Relaxed structures: C2/m Sb2AsS2(20-1) on F-43m InP(100)

3 cells of Sb2AsS2(20-1) on 8 of InP(100), with [010] along [001]; the film is strained by +2.9% and −0.5% in the plane and −0.1% along its normal. The learned potential PET-MAD placed the film on the substrate, for up to three pairs of terminations. DFT then relaxed up to 6 Å on each side of the interface, with the rest of the substrate held and the rest of the film rigid, and the same atoms of each slab alone.

The strained slab of C2/m Sb2AsS2(20-1) alone (30 As, 60 S and 60 Sb atoms), relaxed in r2SCAN+rVV10:
150
Lattice="-8.3241 -8.3241 0 4.162 -12.4861 0 0 0 38.4" pbc="T T F"
Sb -0.043 -9.482 6.949
Sb -5.593 -15.031 6.95
Sb -2.818 -12.256 6.95
S -4.828 -18.573 7.113
S -2.054 -15.798 7.113
S 0.722 -13.024 7.112
As -5.502 -12.348 7.127
As -2.726 -9.573 7.128
As 0.047 -6.799 7.127
Sb -2.024 -18.605 7.163
Sb 0.75 -15.831 7.163
Sb 3.525 -13.055 7.162
S -6.251 -8.824 7.417
S -3.476 -6.05 7.416
S -0.702 -3.275 7.416
S -5.029 -15.597 9.279
S -2.254 -12.823 9.278
S 0.521 -10.049 9.278
Sb -2.308 -15.545 9.515
Sb 0.467 -12.771 9.514
As -5.775 -12.073 9.529
Sb 3.242 -9.995 9.515
As -3 -9.299 9.53
As -0.225 -6.524 9.53
S -2.276 -18.351 9.565
S 0.499 -15.577 9.565
S 3.274 -12.801 9.564
Sb -5.682 -9.393 9.774
Sb -2.906 -6.619 9.773
Sb -0.132 -3.844 9.773
Sb -4.283 -13.573 12.323
Sb -1.508 -10.799 12.323
Sb 1.266 -8.024 12.323
S -3.52 -17.104 12.54
S -0.745 -14.329 12.54
S 2.029 -11.554 12.54
Sb -3.502 -19.951 12.59
Sb -0.727 -17.176 12.59
Sb 2.048 -14.402 12.59
As -4.198 -10.891 12.562
As -1.423 -8.116 12.562
As 1.352 -5.341 12.562
S -7.696 -10.147 12.844
S -4.921 -7.372 12.844
S -2.146 -4.597 12.844
S -3.729 -14.123 14.697
S -0.954 -11.348 14.697
S 1.821 -8.573 14.697
S -3.75 -19.657 15.001
S -0.976 -16.883 15.001
Sb -3.773 -16.815 14.951
S 1.799 -14.108 15.001
Sb -0.998 -14.041 14.951
Sb 1.777 -11.266 14.951
As -4.455 -10.607 14.969
As -1.68 -7.833 14.969
As 1.095 -5.058 14.969
Sb -7.144 -10.698 15.217
Sb -4.37 -7.923 15.217
Sb -1.595 -5.149 15.217
Sb -5.752 -14.879 17.754
Sb -2.978 -12.104 17.754
Sb -0.203 -9.329 17.754
Sb -2.196 -18.482 18.021
Sb 0.579 -15.707 18.021
S -2.215 -15.634 17.971
S 0.56 -12.86 17.971
Sb 3.353 -12.932 18.021
As -5.667 -12.196 17.993
S 3.335 -10.085 17.971
As -2.892 -9.421 17.993
As -0.118 -6.647 17.993
S -6.39 -8.678 18.275
S -3.615 -5.903 18.275
S -0.841 -3.128 18.275
S -5.198 -15.428 20.128
S -2.423 -12.653 20.128
S 0.351 -9.879 20.128
S -2.445 -18.188 20.433
S 0.33 -15.414 20.433
Sb -2.467 -15.346 20.382
Sb 0.308 -12.571 20.382
S 3.105 -12.639 20.433
As -5.924 -11.913 20.4
Sb 3.082 -9.797 20.382
As -3.149 -9.138 20.4
As -0.374 -6.364 20.4
Sb -5.839 -9.229 20.649
Sb -3.064 -6.454 20.649
Sb -0.289 -3.679 20.649
Sb -4.447 -13.409 23.185
Sb -1.672 -10.635 23.185
Sb 1.102 -7.86 23.185
S -3.684 -16.94 23.402
S -0.909 -14.165 23.402
S 1.865 -11.39 23.402
As -4.362 -10.727 23.424
As -1.587 -7.952 23.424
As 1.188 -5.177 23.424
Sb -3.665 -19.787 23.452
Sb -0.891 -17.012 23.452
Sb 1.884 -14.238 23.452
S -5.085 -7.208 23.706
S -2.31 -4.434 23.706
S 0.465 -1.659 23.706
S -3.893 -13.959 25.56
S -1.118 -11.184 25.56
S 1.657 -8.409 25.56
Sb -3.936 -16.651 25.813
Sb -1.162 -13.877 25.813
Sb 1.613 -11.102 25.813
As -4.618 -10.444 25.831
As -1.844 -7.669 25.831
As 0.931 -4.894 25.831
S -3.914 -19.494 25.864
S -1.139 -16.719 25.864
S 1.635 -13.944 25.864
Sb -7.308 -10.534 26.08
Sb -4.533 -7.759 26.08
Sb -1.759 -4.985 26.08
Sb -5.892 -14.728 28.643
Sb -3.118 -11.953 28.643
Sb -0.343 -9.178 28.643
S -2.386 -15.46 28.819
S 0.388 -12.685 28.819
S 3.163 -9.911 28.819
Sb -2.354 -18.276 28.884
Sb 0.42 -15.501 28.884
Sb 3.195 -12.726 28.884
As -5.803 -12.042 28.866
As -3.028 -9.267 28.866
As -0.253 -6.492 28.866
S -6.572 -8.506 29.112
S -3.797 -5.731 29.112
S -1.023 -2.956 29.112
S -5.34 -15.287 30.997
S -2.566 -12.512 30.997
S 0.209 -9.737 30.997
Sb -2.632 -15.223 31.232
Sb 0.142 -12.449 31.232
Sb 2.917 -9.674 31.232
S -2.606 -18.025 31.286
S 0.169 -15.25 31.286
S 2.944 -12.475 31.286
As -6.101 -11.75 31.251
As -3.327 -8.976 31.251
As -0.552 -6.201 31.251
Sb -6.003 -9.072 31.44
Sb -3.228 -6.297 31.44
Sb -0.453 -3.523 31.44

The interface (30 As, 64 In, 64 P, 60 S and 60 Sb atoms), relaxed in r2SCAN+rVV10:
278
Lattice="-8.3241 -8.3241 0 4.162 -12.4861 0 0 0 64" pbc="T T F"
P -4.158 -14.622 7.149
P 0.004 -10.46 7.149
P -4.158 -6.298 7.149
P 0.004 -2.136 7.149
In -5.768 -14.561 8.971
In -2.56 -14.557 8.982
In -6.722 -10.395 8.982
In -1.606 -10.399 8.971
In 1.603 -10.395 8.982
In -5.768 -6.237 8.971
In -2.56 -6.233 8.982
In -1.606 -2.075 8.971
P -2.081 -16.643 10.38
P -6.243 -12.481 10.38
P -2.086 -12.478 10.383
P 2.081 -12.481 10.38
P -6.248 -8.316 10.383
P -2.081 -8.319 10.38
P 2.076 -8.316 10.383
P -2.086 -4.154 10.383
In -4.165 -20.785 11.878
In -4.164 -16.673 11.874
In -0.003 -16.623 11.878
In -4.165 -12.461 11.878
In -0.002 -12.511 11.874
In -4.164 -8.349 11.874
In -0.003 -8.299 11.878
In -0.002 -4.187 11.874
P -4.162 -18.729 13.342
P -4.162 -14.567 13.342
P 0 -14.567 13.342
P -4.162 -10.405 13.342
P 0 -10.405 13.342
P -4.162 -6.243 13.342
P 0 -6.243 13.342
P 0 -2.081 13.342
In -2.081 -14.567 14.814
In -6.243 -10.405 14.814
In -2.081 -10.405 14.814
In 2.081 -10.405 14.814
In -6.243 -6.243 14.814
In -2.081 -6.243 14.814
In 2.081 -6.243 14.814
In -2.081 -2.081 14.814
P -2.081 -16.648 16.285
P -6.243 -12.486 16.285
P -2.081 -12.486 16.285
P 2.081 -12.486 16.285
P -6.243 -8.324 16.285
P -2.081 -8.324 16.285
P 2.081 -8.324 16.285
P -2.081 -4.162 16.285
In -4.162 -16.648 17.757
In -4.162 -12.486 17.757
In 0 -12.486 17.757
In -4.162 -8.324 17.757
In 0 -8.324 17.757
In -4.162 -4.162 17.757
In 0 -4.162 17.757
In 0 0 17.757
P -4.162 -18.729 19.229
P -4.162 -14.567 19.229
P 0 -14.567 19.229
P -4.162 -10.405 19.229
P 0 -10.405 19.229
P -4.162 -6.243 19.229
P 0 -6.243 19.229
P 0 -2.081 19.229
In -2.081 -14.567 20.7
In -6.243 -10.405 20.7
In -2.081 -10.405 20.7
In 2.081 -10.405 20.7
In -6.243 -6.243 20.7
In -2.081 -6.243 20.7
In 2.081 -6.243 20.7
In -2.081 -2.081 20.7
P -2.081 -16.648 22.172
P -6.243 -12.486 22.172
P -2.081 -12.486 22.172
P 2.081 -12.486 22.172
P -6.243 -8.324 22.172
P -2.081 -8.324 22.172
P 2.081 -8.324 22.172
P -2.081 -4.162 22.172
In -4.162 -16.648 23.643
In -4.162 -12.486 23.643
In 0 -12.486 23.643
In -4.162 -8.324 23.643
In 0 -8.324 23.643
In -4.162 -4.162 23.643
In 0 -4.162 23.643
In 0 0 23.643
P -4.162 -18.729 25.114
P -4.162 -14.567 25.114
P 0 -14.567 25.114
P -4.162 -10.405 25.114
P 0 -10.405 25.114
P -4.162 -6.243 25.114
P 0 -6.243 25.114
P 0 -2.081 25.114
In -2.09 -2.13 26.544
In -2.093 -18.694 26.62
In -2.062 -14.594 26.632
In -2.097 -10.469 26.647
In -6.217 -10.394 26.578
In 2.081 -10.262 26.567
In -2.071 -6.328 26.57
In 2.069 -6.215 26.602
P 2.078 -12.442 27.836
P -6.13 -12.444 28.047
P -2.121 -4.227 27.973
P -2.067 -8.364 28.12
P -6.193 -8.334 28.062
P 2.016 -8.249 28.13
P -2.095 -16.652 28.183
P -2.128 -12.546 28.157
In 4.106 -12.332 29.323
In 0.017 -4.117 29.325
In 0.097 -12.503 29.407
In -4.232 -16.221 29.642
In -4.125 -7.861 29.561
In -4.112 -4.651 29.579
In -4.213 -13.106 29.708
In -0.056 -8.283 29.73
P 0.863 -14.699 30.692
P -4.032 -18.637 30.855
P 0.486 -6.03 30.914
P -4.221 -10.596 31.094
Sb -0.743 -2.021 31.118
Sb 0.127 -10.575 31.505
S 2.687 -10.678 32.148
Sb -5.745 -7.556 32.273
As -6.132 -10.245 32.408
S -2.403 -16.393 32.477
S 0.226 -13.796 32.522
S -2.638 -10.841 32.498
Sb -3.101 -5.032 32.547
Sb -2.478 -13.885 32.579
As -0.44 -4.667 32.57
Sb 2.574 -7.722 32.706
As -3.033 -7.642 32.672
S -5.22 -13.557 32.969
S 0.203 -8.126 33.291
S -6.56 -6.909 34.481
S -0.939 -1.304 34.517
As -5.68 -10.451 34.817
S -3.635 -4.417 34.831
Sb -2.343 -16.761 34.911
S 0.514 -11.494 34.912
Sb 2.985 -11.38 34.867
S -5.018 -16.524 35.005
S -2.177 -13.912 34.987
Sb -3.034 -10.395 35.028
As -0.115 -4.919 35.05
Sb 0.74 -14.065 35.08
As -2.918 -7.742 35.09
Sb -5.772 -13.098 35.348
Sb -0.267 -7.538 35.624
Sb -7.197 -8.989 37.786
Sb -4.422 -6.215 37.786
Sb -1.647 -3.44 37.786
S -3.79 -17.938 38.003
S -1.016 -15.163 38.003
S 1.759 -12.389 38.003
As -4.514 -8.904 38.025
As -1.739 -6.13 38.025
As 1.035 -3.355 38.025
Sb -3.863 -15.145 38.053
Sb -1.089 -12.37 38.053
Sb 1.686 -9.595 38.053
S -3.77 -12.402 38.307
S -0.996 -9.627 38.307
S 1.779 -6.853 38.307
S -7.746 -8.435 40.161
S -4.971 -5.661 40.161
S -2.197 -2.886 40.161
Sb -3.502 -18.191 40.414
Sb -0.727 -15.416 40.414
Sb 2.047 -12.641 40.414
As -7.006 -11.936 40.432
As -4.231 -9.161 40.432
As -1.456 -6.386 40.432
S -3.57 -15.393 40.465
S -0.795 -12.619 40.465
S 1.98 -9.844 40.465
Sb -4.322 -11.851 40.681
Sb -1.547 -9.076 40.681
Sb 1.228 -6.301 40.681
Sb -5.727 -7.684 43.217
Sb -2.953 -4.909 43.217
Sb -0.178 -2.135 43.217
S -2.321 -16.633 43.434
S 0.454 -13.858 43.434
S 3.228 -11.083 43.434
Sb -5.169 -16.614 43.484
Sb -2.394 -13.839 43.484
Sb 0.381 -11.065 43.484
As -5.819 -10.374 43.456
As -3.045 -7.599 43.456
As -0.27 -4.824 43.456
S -5.076 -13.871 43.739
S -2.301 -11.097 43.739
S 0.474 -8.322 43.739
S -6.277 -7.13 45.592
S -3.502 -4.355 45.592
S -0.727 -1.58 45.592
Sb -2.033 -16.885 45.845
Sb 0.742 -14.11 45.845
Sb 3.517 -11.336 45.845
S -4.875 -16.863 45.896
S -2.1 -14.088 45.896
S 0.674 -11.313 45.896
As -5.537 -10.63 45.863
As -2.762 -7.856 45.863
As 0.013 -5.081 45.863
Sb -5.627 -13.32 46.112
Sb -2.852 -10.545 46.112
Sb -0.077 -7.771 46.112
Sb -7.033 -9.153 48.648
Sb -4.258 -6.379 48.648
Sb -1.483 -3.604 48.648
S -3.627 -18.102 48.865
Sb -3.699 -15.309 48.916
S -0.852 -15.327 48.865
S 1.923 -12.552 48.865
Sb -0.925 -12.534 48.916
As -7.125 -11.843 48.888
Sb 1.85 -9.759 48.916
As -4.35 -9.068 48.888
As -1.576 -6.293 48.888
S -3.606 -12.566 49.17
S -0.832 -9.791 49.17
S 1.943 -7.016 49.17
S -7.582 -8.599 51.023
S -4.808 -5.824 51.023
S -2.033 -3.05 51.023
Sb -3.338 -18.354 51.276
S -3.406 -15.557 51.327
Sb -0.564 -15.58 51.276
S -0.631 -12.783 51.327
Sb 2.211 -12.805 51.276
As -6.842 -12.1 51.295
S 2.144 -10.008 51.327
As -4.067 -9.325 51.295
As -1.292 -6.55 51.295
Sb -4.158 -12.015 51.543
Sb -1.383 -9.24 51.543
Sb 1.392 -6.465 51.543
Sb -5.577 -7.824 54.106
Sb -2.802 -5.05 54.106
Sb -0.027 -2.275 54.106
Sb -4.963 -16.772 54.347
S -2.147 -16.804 54.283
Sb -2.188 -13.998 54.347
S 0.628 -14.03 54.283
S 3.402 -11.255 54.283
Sb 0.587 -11.223 54.347
As -5.665 -10.509 54.329
As -2.891 -7.734 54.329
As -0.116 -4.96 54.329
S -4.904 -14.053 54.575
S -2.129 -11.278 54.575
S 0.646 -8.504 54.575
S -6.136 -7.272 56.46
S -3.361 -4.498 56.46
S -0.586 -1.723 56.46
Sb -1.91 -17.05 56.696
S -4.711 -17.023 56.749
Sb 0.864 -14.276 56.696
S -1.937 -14.249 56.749
S 0.838 -11.474 56.749
Sb 3.639 -11.501 56.696
As -5.374 -10.808 56.714
As -2.599 -8.033 56.714
As 0.176 -5.259 56.714
Sb -5.47 -13.484 56.903
Sb -2.695 -10.709 56.903
Sb 0.079 -7.934 56.903
